Relaxed structures from a DFT study of interstitial N inside the layer in free-standing monolayer WSi2N4

They can include metastable forms and reference structures, such as a clean host or a free molecule. Learned potentials proposed many of the starting structures, and made any amorphous part.

A slab (N145Si72W36, net moment 1 μB), relaxed in r2SCAN+rVV10:
253
Lattice="17.354 0 0 -8.677 15.029 0 0 0 23" pbc="T T F"
N 1.443 0.836 7.424
N 4.335 0.836 7.415
N 7.23 0.835 7.409
N 10.124 0.835 7.409
N 13.019 0.836 7.415
N 15.911 0.836 7.424
N 0 3.336 7.426
N 2.891 3.338 7.417
N 5.783 3.339 7.409
N 8.677 3.339 7.407
N 11.571 3.339 7.409
N 14.464 3.338 7.417
N -1.445 5.84 7.414
N 1.446 5.84 7.414
N 4.338 5.843 7.407
N 7.23 5.844 7.405
N 10.124 5.844 7.405
N 13.017 5.843 7.408
N -2.891 8.348 7.407
N 0 8.348 7.408
N 2.891 8.348 7.407
N 5.784 8.348 7.404
N 8.677 8.348 7.403
N 11.57 8.348 7.404
N -4.338 10.854 7.406
N -1.446 10.854 7.408
N 1.446 10.854 7.408
N 4.338 10.854 7.406
N 7.231 10.854 7.404
N 10.123 10.854 7.404
N -5.787 13.361 7.413
N -2.894 13.36 7.409
N 0 13.36 7.408
N 2.894 13.36 7.409
N 5.787 13.361 7.413
N 8.677 13.36 7.413
Si 0 1.668 7.925
Si 2.89 1.67 7.915
Si 5.783 1.67 7.903
Si 8.677 1.67 7.901
Si 11.571 1.67 7.903
Si 14.464 1.67 7.915
Si -1.446 4.172 7.914
Si 1.446 4.172 7.914
Si 4.338 4.174 7.903
Si 7.231 4.174 7.9
Si 10.124 4.174 7.9
Si 13.017 4.174 7.903
Si -2.892 6.678 7.901
Si 0 6.678 7.902
Si 2.892 6.678 7.901
Si 5.784 6.679 7.898
Si 8.677 6.679 7.897
Si 11.57 6.679 7.898
Si -4.338 9.184 7.898
Si -1.446 9.184 7.9
Si 1.446 9.184 7.9
Si 4.338 9.184 7.898
Si 7.231 9.184 7.896
Si 10.123 9.184 7.896
Si -5.785 11.689 7.9
Si -2.893 11.69 7.9
Si 0 11.689 7.901
Si 2.893 11.69 7.9
Si 5.785 11.689 7.899
Si 8.677 11.689 7.899
Si -7.232 14.194 7.912
Si -4.34 14.195 7.905
Si -1.447 14.194 7.902
Si 1.447 14.194 7.902
Si 4.34 14.195 7.905
Si 7.233 14.194 7.912
N 2.885 1.67 9.649
N 5.783 1.67 9.637
N 8.677 1.67 9.635
N 11.571 1.67 9.637
N 14.469 1.67 9.649
N -1.444 4.169 9.648
N 1.444 4.169 9.648
N 4.337 4.175 9.637
N 7.23 4.174 9.634
N 10.124 4.174 9.634
N 13.017 4.175 9.637
N -2.893 6.679 9.636
N 0 6.681 9.637
N 2.893 6.679 9.635
N 5.785 6.678 9.632
N 8.677 6.678 9.631
N 11.57 6.678 9.632
N -4.338 9.184 9.632
N -1.446 9.185 9.635
N 1.446 9.185 9.635
N 4.338 9.184 9.632
N 7.231 9.182 9.63
N 10.123 9.182 9.63
N -5.784 11.688 9.633
N -2.892 11.69 9.634
N 0 11.69 9.635
N 2.892 11.69 9.634
N 5.784 11.688 9.633
N 8.677 11.687 9.632
N -7.234 14.197 9.646
N -4.339 14.194 9.638
N -1.447 14.194 9.636
N 1.447 14.194 9.636
N 4.34 14.194 9.638
N 7.234 14.197 9.646
N 0 1.667 9.664
W 0 0.002 10.914
W 5.784 0 10.888
W 8.677 0 10.886
W 11.57 0 10.888
W -1.438 2.497 10.916
W 1.438 2.497 10.916
W 4.338 2.506 10.889
W 7.231 2.505 10.885
W 10.123 2.505 10.885
W 13.016 2.506 10.889
W -2.894 5.011 10.888
W 0 5.015 10.887
W 2.894 5.011 10.888
W 5.785 5.01 10.885
W 8.677 5.009 10.883
W 11.569 5.01 10.885
W -4.34 7.515 10.883
W -1.447 7.517 10.887
W 1.447 7.517 10.887
W 4.34 7.515 10.883
W 7.231 7.513 10.881
W 10.123 7.513 10.882
W -5.785 10.018 10.882
W -2.893 10.02 10.884
W 0 10.02 10.886
W 2.893 10.02 10.884
W 5.785 10.018 10.881
W 8.677 10.016 10.881
W -4.339 12.523 10.886
W -1.446 12.525 10.886
W 1.446 12.525 10.886
W 4.339 12.523 10.886
W 7.231 12.52 10.884
W 10.123 12.52 10.884
W -5.784 15.027 10.892
W 5.784 15.027 10.892
N 2.9 1.67 12.143
N 5.787 1.671 12.137
N 8.677 1.671 12.136
N 11.567 1.671 12.137
N 14.454 1.67 12.143
N -1.441 4.184 12.139
N 1.441 4.184 12.139
N 4.341 4.177 12.139
N 7.232 4.175 12.135
N 10.123 4.175 12.135
N 13.013 4.176 12.14
N -2.896 6.685 12.137
N 0 6.684 12.14
N 2.896 6.685 12.137
N 5.786 6.68 12.134
N 8.677 6.679 12.133
N 11.568 6.68 12.134
N -4.34 9.185 12.133
N -1.447 9.186 12.137
N 1.447 9.186 12.137
N 4.34 9.185 12.133
N 7.231 9.182 12.132
N 10.123 9.182 12.132
N -5.785 11.684 12.133
N -2.892 11.689 12.136
N 0 11.69 12.136
N 2.892 11.689 12.136
N 5.785 11.684 12.133
N 8.677 11.682 12.133
N -7.225 14.178 12.137
N -4.336 14.192 12.14
N -1.446 14.194 12.137
N 1.446 14.194 12.137
N 4.337 14.192 12.14
N 7.225 14.178 12.137
N 0 1.664 12.219
Si -1.507 4.236 13.844
Si 1.507 4.236 13.843
Si 2.9 1.658 13.873
Si 5.79 1.669 13.871
Si 8.677 1.67 13.87
Si 11.564 1.668 13.871
Si 14.454 1.657 13.873
Si 4.349 4.177 13.873
Si 7.233 4.175 13.869
Si 10.121 4.175 13.869
Si 13.006 4.177 13.874
Si -2.908 6.703 13.87
Si 0 6.697 13.872
Si 2.908 6.703 13.87
Si 5.79 6.682 13.867
Si 8.677 6.679 13.867
Si 11.565 6.682 13.868
Si -4.343 9.19 13.867
Si -1.448 9.193 13.871
Si 1.448 9.193 13.871
Si 4.343 9.19 13.867
Si 7.232 9.183 13.866
Si 10.122 9.183 13.866
Si -5.782 11.681 13.868
Si -2.892 11.691 13.871
Si 0 11.693 13.871
Si 2.892 11.691 13.871
Si 5.782 11.681 13.868
Si 8.677 11.682 13.868
Si -7.218 14.169 13.867
Si -4.335 14.191 13.875
Si -1.445 14.195 13.871
Si 1.445 14.195 13.871
Si 4.336 14.191 13.875
Si 7.218 14.169 13.867
Si 0 1.624 14.064
N 0 3.445 14.317
N 1.501 0.784 14.36
N 4.351 0.834 14.367
N 7.234 0.835 14.364
N 10.12 0.835 14.364
N 13.003 0.834 14.367
N 15.853 0.783 14.36
N 2.893 3.344 14.365
N 5.789 3.34 14.365
N 8.677 3.34 14.363
N 11.565 3.34 14.365
N 14.461 3.343 14.365
N 4.343 5.849 14.363
N 7.233 5.845 14.361
N 10.122 5.845 14.361
N 13.011 5.849 14.363
N -1.461 5.879 14.369
N 1.462 5.879 14.369
N 8.677 8.348 14.36
N -2.897 8.364 14.365
N 0 8.361 14.366
N 2.897 8.364 14.365
N 5.786 8.35 14.36
N 11.568 8.35 14.36
N 7.23 10.849 14.36
N 10.124 10.849 14.36
N -4.336 10.853 14.363
N -1.445 10.859 14.364
N 1.446 10.859 14.364
N 4.336 10.853 14.363
N -5.773 13.341 14.365
N 5.773 13.341 14.365
N 8.677 13.349 14.358
N -2.888 13.358 14.365
N 0 13.361 14.364
N 2.888 13.358 14.365
N -0.002 2.637 15.597

A slab (N145Si72W36, net moment 1 μB), relaxed in HSE06:
253
Lattice="17.3367 0 0 -8.6683 15.014 0 0 0 23" pbc="T T F"
N 1.442 0.836 7.439
N 4.331 0.836 7.429
N 7.222 0.835 7.423
N 10.114 0.835 7.423
N 13.006 0.836 7.429
N 15.895 0.836 7.439
N 0 3.332 7.44
N 2.888 3.335 7.431
N 5.778 3.336 7.423
N 8.668 3.336 7.421
N 11.559 3.336 7.423
N 14.449 3.335 7.431
N -1.444 5.835 7.429
N 1.444 5.835 7.429
N 4.333 5.837 7.422
N 7.223 5.838 7.419
N 10.114 5.838 7.419
N 13.004 5.837 7.422
N -2.888 8.34 7.421
N 0 8.339 7.422
N 2.889 8.34 7.421
N 5.778 8.34 7.418
N 8.668 8.34 7.417
N 11.559 8.34 7.418
N -4.334 10.844 7.42
N -1.445 10.843 7.422
N 1.445 10.843 7.422
N 4.334 10.844 7.42
N 7.223 10.843 7.419
N 10.113 10.843 7.419
N -5.781 13.348 7.427
N -2.891 13.347 7.423
N 0 13.347 7.423
N 2.891 13.347 7.423
N 5.781 13.348 7.427
N 8.668 13.347 7.428
Si 0 1.667 7.941
Si 2.887 1.668 7.929
Si 5.777 1.668 7.918
Si 8.668 1.668 7.915
Si 11.559 1.668 7.918
Si 14.45 1.668 7.929
Si -1.444 4.168 7.929
Si 1.444 4.168 7.929
Si 4.333 4.17 7.917
Si 7.223 4.17 7.914
Si 10.113 4.17 7.914
Si 13.004 4.17 7.917
Si -2.889 6.672 7.916
Si 0 6.671 7.917
Si 2.889 6.672 7.916
Si 5.779 6.672 7.912
Si 8.668 6.672 7.911
Si 11.558 6.672 7.912
Si -4.334 9.175 7.912
Si -1.445 9.175 7.915
Si 1.445 9.175 7.915
Si 4.334 9.175 7.912
Si 7.224 9.175 7.911
Si 10.113 9.175 7.911
Si -5.779 11.678 7.914
Si -2.89 11.678 7.915
Si 0 11.678 7.915
Si 2.89 11.678 7.915
Si 5.779 11.678 7.914
Si 8.668 11.677 7.913
Si -7.225 14.18 7.927
Si -4.336 14.181 7.919
Si -1.445 14.18 7.916
Si 1.446 14.18 7.916
Si 4.336 14.181 7.919
Si 7.225 14.18 7.927
N 8.668 1.668 9.648
N 7.223 4.17 9.648
N 10.114 4.17 9.648
N -2.89 6.672 9.65
N 2.89 6.672 9.65
N 5.779 6.672 9.646
N 8.668 6.671 9.645
N 11.558 6.672 9.646
N -4.333 9.175 9.646
N -1.444 9.176 9.649
N 1.445 9.176 9.649
N 4.334 9.175 9.646
N 7.223 9.173 9.644
N 10.113 9.173 9.644
N -5.778 11.677 9.647
N -2.889 11.678 9.648
N 0 11.678 9.649
N 2.889 11.678 9.648
N 5.778 11.677 9.647
N 8.668 11.675 9.646
N -1.445 14.18 9.65
N 1.445 14.18 9.65
N 0 1.665 9.679
N 2.882 1.669 9.663
N 5.777 1.669 9.651
N 11.559 1.669 9.651
N 14.455 1.669 9.663
N -1.442 4.165 9.663
N 1.442 4.165 9.663
N 4.332 4.171 9.651
N 13.004 4.171 9.651
N 0 6.674 9.651
N -7.227 14.183 9.66
N -4.335 14.181 9.652
N 4.335 14.181 9.652
N 7.227 14.183 9.66
W 0 0.002 10.92
W 5.779 0 10.893
W 8.668 0 10.891
W 11.558 0 10.893
W -1.437 2.495 10.922
W 1.437 2.495 10.922
W 4.334 2.503 10.895
W 7.224 2.503 10.89
W 10.113 2.503 10.89
W 13.003 2.503 10.895
W -2.891 5.006 10.894
W 0 5.01 10.893
W 2.891 5.006 10.894
W 5.78 5.005 10.89
W 8.668 5.004 10.889
W 11.557 5.005 10.89
W -4.336 7.508 10.888
W -1.446 7.509 10.892
W 1.446 7.509 10.892
W 4.336 7.508 10.888
W 7.224 7.506 10.887
W 10.113 7.506 10.887
W -5.779 10.008 10.887
W -2.89 10.01 10.89
W 0 10.011 10.891
W 2.89 10.01 10.89
W 5.779 10.008 10.887
W 8.668 10.007 10.886
W -4.334 12.511 10.891
W -1.445 12.512 10.891
W 1.445 12.512 10.891
W 4.334 12.511 10.891
W 7.224 12.507 10.889
W 10.113 12.508 10.889
W -5.778 15.012 10.898
W 5.778 15.012 10.898
N 2.898 1.668 12.14
N 5.781 1.67 12.134
N 8.668 1.669 12.132
N 11.556 1.67 12.134
N 14.439 1.668 12.14
N -1.439 4.18 12.137
N 1.439 4.18 12.137
N 4.337 4.173 12.136
N 7.224 4.171 12.132
N 10.112 4.171 12.132
N 13 4.172 12.136
N -2.893 6.679 12.134
N 0 6.678 12.137
N 2.893 6.679 12.134
N 5.781 6.674 12.13
N 8.668 6.672 12.129
N 11.556 6.674 12.131
N -4.336 9.176 12.13
N -1.446 9.177 12.133
N 1.446 9.177 12.133
N 4.336 9.176 12.13
N 7.224 9.173 12.128
N 10.113 9.173 12.128
N -5.779 11.672 12.13
N -2.889 11.677 12.133
N 0 11.679 12.133
N 2.889 11.677 12.133
N 5.779 11.672 12.13
N 8.668 11.671 12.13
N -7.218 14.164 12.134
N -4.332 14.178 12.137
N -1.444 14.18 12.134
N 1.444 14.18 12.134
N 4.332 14.178 12.137
N 7.218 14.164 12.134
N 0 1.663 12.216
Si -1.505 4.232 13.841
Si 1.506 4.232 13.841
Si 2.898 1.656 13.869
Si 5.784 1.667 13.867
Si 8.668 1.668 13.866
Si 11.553 1.667 13.868
Si 14.439 1.656 13.869
Si 4.345 4.173 13.87
Si 7.226 4.171 13.865
Si 10.111 4.171 13.865
Si 12.993 4.173 13.87
Si -2.905 6.697 13.866
Si 0 6.691 13.869
Si 2.905 6.697 13.866
Si 5.784 6.675 13.864
Si 8.668 6.673 13.863
Si 11.553 6.675 13.864
Si -4.338 9.181 13.863
Si -1.446 9.184 13.867
Si 1.446 9.184 13.867
Si 4.339 9.181 13.863
Si 7.225 9.174 13.862
Si 10.112 9.174 13.862
Si -5.776 11.67 13.864
Si -2.889 11.68 13.867
Si 0 11.682 13.867
Si 2.889 11.68 13.867
Si 5.776 11.67 13.864
Si 8.668 11.671 13.864
Si -7.211 14.155 13.863
Si -4.331 14.177 13.871
Si -1.444 14.181 13.868
Si 1.444 14.181 13.868
Si 4.331 14.177 13.872
Si 7.211 14.155 13.863
Si 0 1.62 14.059
N 0 3.441 14.322
N 1.499 0.783 14.357
N 4.347 0.833 14.363
N 7.227 0.834 14.36
N 10.11 0.834 14.361
N 12.99 0.833 14.363
N 15.837 0.782 14.357
N 2.891 3.34 14.361
N 5.783 3.337 14.362
N 8.668 3.337 14.359
N 11.554 3.337 14.362
N 14.446 3.34 14.361
N 4.339 5.844 14.36
N 7.225 5.839 14.358
N 10.112 5.839 14.358
N 12.998 5.844 14.36
N -1.46 5.874 14.365
N 1.46 5.874 14.365
N 5.78 8.342 14.356
N 8.668 8.339 14.356
N 11.557 8.342 14.356
N -2.894 8.356 14.361
N 0 8.353 14.362
N 2.894 8.356 14.361
N -4.332 10.842 14.359
N -1.444 10.849 14.361
N 1.444 10.849 14.361
N 4.332 10.842 14.359
N 7.223 10.838 14.356
N 10.114 10.838 14.356
N -5.767 13.328 14.361
N -2.885 13.345 14.362
N 0 13.348 14.361
N 2.885 13.345 14.362
N 5.767 13.328 14.361
N 8.668 13.335 14.355
N 0 2.639 15.583

A slab (N145Si72W36, charge +1, net moment 2 μB), relaxed in HSE06:
253
Lattice="17.3367 0 0 -8.6683 15.014 0 0 0 23" pbc="T T F"
N 8.806 13.35 7.805
N 5.641 13.35 7.803
N 15.892 0.891 8.044
Si 7.223 14.182 7.956
N 4.339 0.84 8.222
N 7.224 0.839 8.224
N 10.108 0.84 8.222
N 1.454 0.856 8.192
N 12.993 0.856 8.192
N 0.003 3.346 8.227
N 2.895 3.349 8.221
N 5.781 3.346 8.224
N 8.666 3.346 8.224
N 11.553 3.349 8.221
N 14.444 3.346 8.227
N -1.444 5.846 8.227
N 1.451 5.851 8.227
N 4.34 5.854 8.23
N 7.224 5.855 8.232
N 10.108 5.854 8.23
N 12.997 5.851 8.227
N -2.893 8.348 8.232
N 0.004 8.348 8.232
N 2.902 8.362 8.239
N 5.784 8.365 8.243
N 8.663 8.365 8.244
N 11.545 8.361 8.239
N -4.34 10.85 8.237
N -1.444 10.847 8.231
N 1.451 10.85 8.237
N 7.224 10.876 8.231
N -5.753 13.35 8.225
N -2.884 13.348 8.227
N -0.005 13.348 8.227
N 2.863 13.35 8.224
N 4.362 10.882 8.278
N 10.086 10.881 8.278
Si -7.22 14.186 8.615
Si 4.331 14.186 8.614
Si 0.003 1.668 8.679
Si 2.896 1.679 8.699
Si 5.781 1.677 8.707
Si 8.666 1.677 8.707
Si 11.552 1.679 8.699
Si 14.445 1.668 8.679
Si -1.444 4.177 8.709
Si 1.449 4.181 8.707
Si 4.338 4.184 8.709
Si 7.224 4.184 8.711
Si 10.109 4.184 8.709
Si 12.998 4.181 8.707
Si -2.892 6.68 8.712
Si 0.003 6.68 8.712
Si 2.897 6.69 8.714
Si 5.782 6.695 8.718
Si 8.665 6.694 8.718
Si 11.551 6.69 8.714
Si -4.34 9.184 8.719
Si -1.444 9.179 8.715
Si 1.451 9.184 8.719
Si 4.348 9.21 8.731
Si 7.224 9.214 8.725
Si 10.1 9.209 8.731
Si -5.788 11.687 8.723
Si -2.891 11.681 8.714
Si 0.002 11.681 8.714
Si 2.899 11.687 8.723
Si 5.826 11.784 8.719
Si 8.623 11.783 8.718
Si -4.324 14.185 8.712
Si -1.445 14.184 8.712
Si 1.435 14.185 8.711
N 7.221 13.522 9.47
N -0.023 1.629 10.426
N 14.47 1.629 10.426
N 2.884 1.664 10.436
N 5.779 1.669 10.446
N 8.669 1.669 10.446
N 11.564 1.664 10.436
N -1.445 4.163 10.447
N 1.444 4.168 10.444
N 4.334 4.171 10.447
N 7.224 4.174 10.449
N 10.114 4.171 10.447
N 13.004 4.168 10.444
N -7.276 14.152 10.399
N -4.332 14.176 10.448
N 1.443 14.176 10.448
N 4.388 14.152 10.399
N -2.889 6.67 10.451
N 0 6.67 10.451
N 2.89 6.674 10.454
N 5.779 6.677 10.457
N 8.668 6.677 10.457
N 11.558 6.674 10.454
N -4.334 9.174 10.458
N -1.445 9.173 10.454
N 1.445 9.174 10.458
N 4.334 9.174 10.47
N 7.224 9.187 10.469
N 10.114 9.174 10.47
N -5.779 11.677 10.465
N -2.889 11.676 10.453
N 0 11.676 10.453
N 2.89 11.677 10.465
N 5.797 11.695 10.501
N 8.65 11.695 10.5
N -1.445 14.181 10.45
N 7.223 14.016 10.65
W 5.777 0.001 11.686
W 8.671 0.001 11.686
W 1.437 2.492 11.672
W 4.33 2.498 11.681
W 7.224 2.502 11.685
W 10.118 2.498 11.681
W 13.01 2.492 11.672
W 15.892 2.485 11.678
W -0.001 4.997 11.684
W 2.888 5 11.686
W 5.778 5.003 11.689
W 8.669 5.003 11.689
W 11.56 5 11.686
W 14.448 4.997 11.684
W -4.332 7.503 11.692
W -1.444 7.502 11.69
W 1.443 7.503 11.692
W 4.332 7.503 11.699
W 7.224 7.507 11.699
W 10.116 7.503 11.699
W -5.776 10.005 11.702
W -2.888 10.007 11.693
W -0.001 10.007 11.693
W 2.887 10.005 11.702
W 5.77 10.001 11.714
W 8.678 10.001 11.714
W -4.333 12.51 11.693
W -1.445 12.511 11.69
W 1.444 12.51 11.693
W 4.334 12.504 11.705
W 10.114 12.504 11.705
W -8.66 14.998 11.722
W -5.79 15.003 11.666
W 2.901 15.002 11.666
W 5.77 14.998 11.722
W 7.224 12.441 11.865
N 0 1.667 12.928
N 2.881 1.658 12.912
N 5.776 1.668 12.922
N 8.672 1.668 12.922
N 11.566 1.658 12.912
N 14.447 1.667 12.928
N -1.444 4.158 12.92
N 1.442 4.159 12.919
N 4.331 4.164 12.923
N 7.224 4.168 12.926
N 10.116 4.164 12.923
N 13.006 4.159 12.919
N -2.888 6.664 12.927
N -0.001 6.664 12.927
N 2.886 6.664 12.93
N 5.778 6.667 12.934
N 8.669 6.667 12.934
N 11.562 6.664 12.93
N -4.329 9.169 12.935
N -1.444 9.17 12.93
N 1.44 9.169 12.935
N 4.324 9.165 12.947
N 7.224 9.164 12.949
N 10.124 9.165 12.947
N -5.77 11.674 12.941
N -2.887 11.676 12.93
N -0.002 11.676 12.93
N 2.881 11.674 12.941
N -7.214 14.176 12.937
N -4.341 14.183 12.92
N -1.445 14.182 12.924
N 1.452 14.183 12.92
N 4.325 14.176 12.937
N 5.73 11.637 12.998
N 8.717 11.637 12.998
N 7.224 14.177 13
Si -0.001 1.663 14.67
Si 2.888 1.662 14.652
Si 5.778 1.665 14.66
Si 8.669 1.665 14.66
Si 11.56 1.662 14.652
Si 14.449 1.663 14.67
Si -1.445 4.163 14.659
Si 1.443 4.162 14.658
Si 4.333 4.164 14.661
Si 7.224 4.166 14.665
Si 10.114 4.164 14.661
Si 13.004 4.162 14.658
Si -2.888 6.664 14.665
Si -0.001 6.664 14.665
Si 2.886 6.663 14.668
Si 5.778 6.666 14.671
Si 8.67 6.666 14.671
Si 11.561 6.663 14.668
Si -4.329 9.167 14.673
Si -1.445 9.168 14.669
Si 1.44 9.167 14.673
Si 4.327 9.165 14.686
Si 7.224 9.165 14.687
Si 10.121 9.165 14.686
Si -5.772 11.668 14.68
Si -2.887 11.673 14.667
Si -0.002 11.673 14.667
Si 2.883 11.668 14.68
Si 5.767 11.661 14.73
Si 8.681 11.661 14.73
Si -7.22 14.172 14.68
Si -4.334 14.176 14.659
Si -1.445 14.178 14.661
Si 1.445 14.176 14.659
Si 4.331 14.172 14.68
Si 7.224 14.173 14.726
N 1.445 0.83 15.149
N 4.333 0.831 15.142
N 7.224 0.832 15.145
N 10.115 0.831 15.142
N 13.002 0.83 15.149
N 0 3.332 15.148
N 2.888 3.328 15.14
N 5.778 3.332 15.147
N 8.669 3.332 15.147
N 11.559 3.328 15.14
N 14.448 3.332 15.148
N -1.445 5.829 15.148
N 1.442 5.827 15.148
N 13.005 5.827 15.148
N -2.889 13.344 15.146
N 0 13.344 15.146
N 15.892 0.839 15.178
N 4.332 5.83 15.152
N 7.224 5.832 15.155
N 10.116 5.83 15.152
N -2.886 8.331 15.155
N -0.003 8.331 15.155
N 2.881 8.328 15.161
N 5.775 8.332 15.166
N 8.672 8.332 15.166
N 11.566 8.328 15.161
N -4.326 10.835 15.159
N -1.445 10.837 15.153
N 1.437 10.835 15.159
N 4.315 10.827 15.197
N 7.224 10.831 15.195
N 10.132 10.827 15.197
N -5.773 13.34 15.158
N 2.884 13.34 15.158
N 5.769 13.339 15.194
N 8.678 13.339 15.194

A slab (N145Si72W36, charge +1), relaxed in HSE06:
253
Lattice="17.3367 0 0 -8.6683 15.014 0 0 0 23" pbc="T T F"
N 8.766 13.305 7.909
N 15.943 0.857 7.977
N 1.475 0.835 8.077
N 4.355 0.833 8.11
N 7.24 0.834 8.124
N 10.131 0.834 8.139
N 2.901 3.342 8.11
N 5.789 3.338 8.119
N 8.679 3.335 8.129
N 11.57 3.332 8.139
N 14.462 3.33 8.136
N 0.015 3.356 8.101
N -1.436 5.843 8.12
N 1.455 5.848 8.117
N 4.342 5.843 8.119
N 7.231 5.838 8.124
N 10.122 5.834 8.128
N 13.014 5.831 8.128
N -2.876 8.337 8.121
N 0.011 8.344 8.121
N 2.898 8.346 8.123
N 5.786 8.343 8.123
N 8.678 8.337 8.122
N 11.574 8.33 8.12
N -4.309 10.833 8.112
N -1.427 10.842 8.121
N 1.459 10.847 8.128
N 4.345 10.847 8.132
N 7.239 10.843 8.114
N 10.147 10.822 8.103
N -5.731 13.332 8.091
N -2.863 13.342 8.116
N 0.019 13.346 8.128
N 5.8 13.346 8.11
N 2.911 13.35 8.149
N 13.027 0.832 8.155
Si 7.311 14.16 8.351
Si 0.03 1.681 8.54
Si -7.18 14.167 8.524
Si 2.912 1.672 8.585
Si 5.795 1.67 8.605
Si 8.681 1.669 8.619
Si 11.571 1.669 8.635
Si 14.481 1.658 8.623
Si -1.434 4.178 8.6
Si 1.459 4.182 8.596
Si 4.345 4.175 8.603
Si 7.232 4.171 8.612
Si 10.121 4.168 8.621
Si 13.013 4.167 8.622
Si -2.881 6.673 8.611
Si 0.009 6.678 8.606
Si 2.899 6.678 8.608
Si 5.787 6.673 8.61
Si 8.676 6.668 8.613
Si 11.568 6.665 8.614
Si -4.319 9.168 8.606
Si -1.433 9.175 8.609
Si 1.454 9.178 8.612
Si 4.342 9.174 8.613
Si 7.234 9.17 8.609
Si 10.131 9.16 8.605
Si -5.749 11.665 8.588
Si -2.87 11.674 8.604
Si 0.013 11.678 8.615
Si 2.899 11.678 8.623
Si 5.794 11.669 8.61
Si 8.707 11.664 8.556
Si -4.304 14.178 8.595
Si -1.426 14.18 8.611
Si 1.457 14.181 8.625
Si 4.352 14.184 8.638
N 7.527 13.748 10.117
N 6.832 14.83 10.24
N 0.005 1.685 10.294
N 2.891 1.671 10.323
N 5.78 1.669 10.341
N -1.448 4.186 10.342
N 1.446 4.175 10.334
N 4.334 4.171 10.34
N 7.222 4.171 10.348
N -2.89 6.678 10.348
N 0.001 6.677 10.343
N 2.89 6.673 10.344
N 5.778 6.671 10.346
N 8.668 6.67 10.349
N -4.329 9.173 10.343
N -1.442 9.176 10.346
N 1.446 9.177 10.349
N 4.33 9.17 10.35
N 7.222 9.167 10.346
N 10.121 9.162 10.342
N 8.697 11.631 10.318
N -5.766 11.67 10.327
N -2.883 11.676 10.341
N -7.197 14.171 10.284
N -4.325 14.179 10.331
N -1.444 14.181 10.347
N 8.664 1.67 10.355
N 11.541 1.678 10.373
N 14.375 1.764 10.384
N 10.108 4.174 10.357
N 12.987 4.19 10.361
N 11.558 6.674 10.35
N 0.002 11.678 10.351
N 2.887 11.678 10.359
N 5.773 11.658 10.353
N 1.431 14.181 10.361
N 4.294 14.192 10.387
W -8.657 15.003 11.513
W 5.775 0.001 11.582
W 8.654 0.002 11.599
W 11.514 0.004 11.616
W -1.459 2.539 11.578
W 1.439 2.503 11.557
W 4.329 2.501 11.577
W 7.216 2.504 11.591
W 10.096 2.511 11.604
W 12.966 2.548 11.617
W -2.896 5.021 11.594
W 0.001 5.012 11.582
W 2.888 5.004 11.581
W 5.775 5.003 11.587
W 8.662 5.007 11.594
W 11.547 5.019 11.601
W -4.334 7.511 11.591
W -1.445 7.511 11.589
W 1.444 7.507 11.587
W 4.331 7.502 11.589
W 7.221 7.502 11.589
W 10.113 7.505 11.591
W -5.773 10.005 11.58
W -2.888 10.01 11.586
W -0.001 10.009 11.591
W 2.885 10.006 11.596
W 5.769 9.993 11.592
W 8.679 9.99 11.578
W 7.23 12.43 11.596
W -7.207 12.5 11.558
W -4.33 12.51 11.576
W -1.447 12.511 11.589
W 1.435 12.51 11.601
W 4.323 12.508 11.602
W -5.779 15.011 11.554
W 14.314 0.066 11.696
N -0.026 1.657 12.784
N 2.874 1.662 12.804
N 5.767 1.668 12.825
N 8.652 1.671 12.841
N -1.445 4.181 12.825
N 1.441 4.161 12.814
N 4.327 4.166 12.824
N 7.215 4.171 12.833
N 10.101 4.179 12.843
N -2.89 6.681 12.835
N 0 6.673 12.828
N 2.886 6.667 12.828
N 5.775 6.669 12.831
N 8.664 6.674 12.834
N 11.555 6.683 12.839
N -4.334 9.179 12.83
N -1.446 9.176 12.831
N 1.441 9.172 12.833
N 4.328 9.167 12.836
N 7.225 9.169 12.828
N 10.117 9.173 12.828
N -5.779 11.679 12.813
N -2.894 11.679 12.826
N -0.008 11.676 12.837
N 2.883 11.673 12.843
N 5.767 11.658 12.839
N 8.697 11.66 12.821
N -7.242 14.177 12.785
N -4.346 14.182 12.812
N -1.458 14.18 12.833
N 7.21 14.175 12.783
N 11.529 1.682 12.856
N 14.435 1.746 12.865
N 12.991 4.201 12.852
N 1.417 14.176 12.852
N 4.265 14.158 12.878
Si -0.013 1.664 14.534
Si 2.88 1.667 14.542
Si -7.236 14.179 14.532
Si -4.346 14.182 14.549
Si 7.213 14.177 14.532
Si 5.768 1.669 14.562
Si 8.655 1.67 14.577
Si 11.54 1.676 14.591
Si 14.434 1.685 14.604
Si -1.452 4.176 14.568
Si 1.44 4.166 14.551
Si 4.328 4.168 14.56
Si 7.216 4.171 14.569
Si 10.103 4.176 14.579
Si 12.992 4.185 14.589
Si -2.895 6.68 14.572
Si -0.004 6.673 14.564
Si 2.884 6.669 14.564
Si 5.774 6.67 14.567
Si 8.663 6.674 14.57
Si 11.552 6.68 14.575
Si -4.339 9.179 14.566
Si -1.45 9.177 14.568
Si 1.438 9.172 14.57
Si 4.327 9.171 14.573
Si 7.22 9.171 14.565
Si 10.11 9.175 14.566
Si -5.785 11.677 14.553
Si -2.898 11.679 14.562
Si -0.011 11.676 14.573
Si 2.877 11.674 14.582
Si 5.77 11.671 14.575
Si 8.667 11.672 14.562
Si -1.459 14.18 14.57
Si 1.426 14.178 14.59
Si 4.31 14.177 14.612
N 1.429 0.831 15.013
N 4.318 0.834 15.038
N 15.883 0.83 15.03
N -0.008 3.326 15.026
N 2.88 3.33 15.038
N 1.438 5.831 15.046
N -4.344 10.849 15.047
N 7.222 10.843 15.049
N 10.111 10.845 15.049
N -5.797 13.35 15.023
N -2.908 13.348 15.047
N 5.774 13.347 15.044
N 8.657 13.347 15.019
N 7.209 0.834 15.057
N 10.098 0.834 15.073
N 12.991 0.84 15.075
N 5.769 3.335 15.052
N 8.659 3.339 15.063
N 11.549 3.345 15.073
N 14.441 3.353 15.08
N -1.449 5.84 15.052
N 4.328 5.835 15.051
N 7.218 5.839 15.057
N 10.108 5.845 15.062
N 12.997 5.852 15.069
N -2.895 8.346 15.057
N -0.007 8.339 15.054
N 2.882 8.336 15.056
N 5.775 8.34 15.054
N 8.665 8.343 15.054
N 11.554 8.348 15.058
N -1.457 10.844 15.056
N 1.433 10.839 15.06
N 4.326 10.84 15.065
N -0.019 13.343 15.066
N 2.868 13.339 15.091
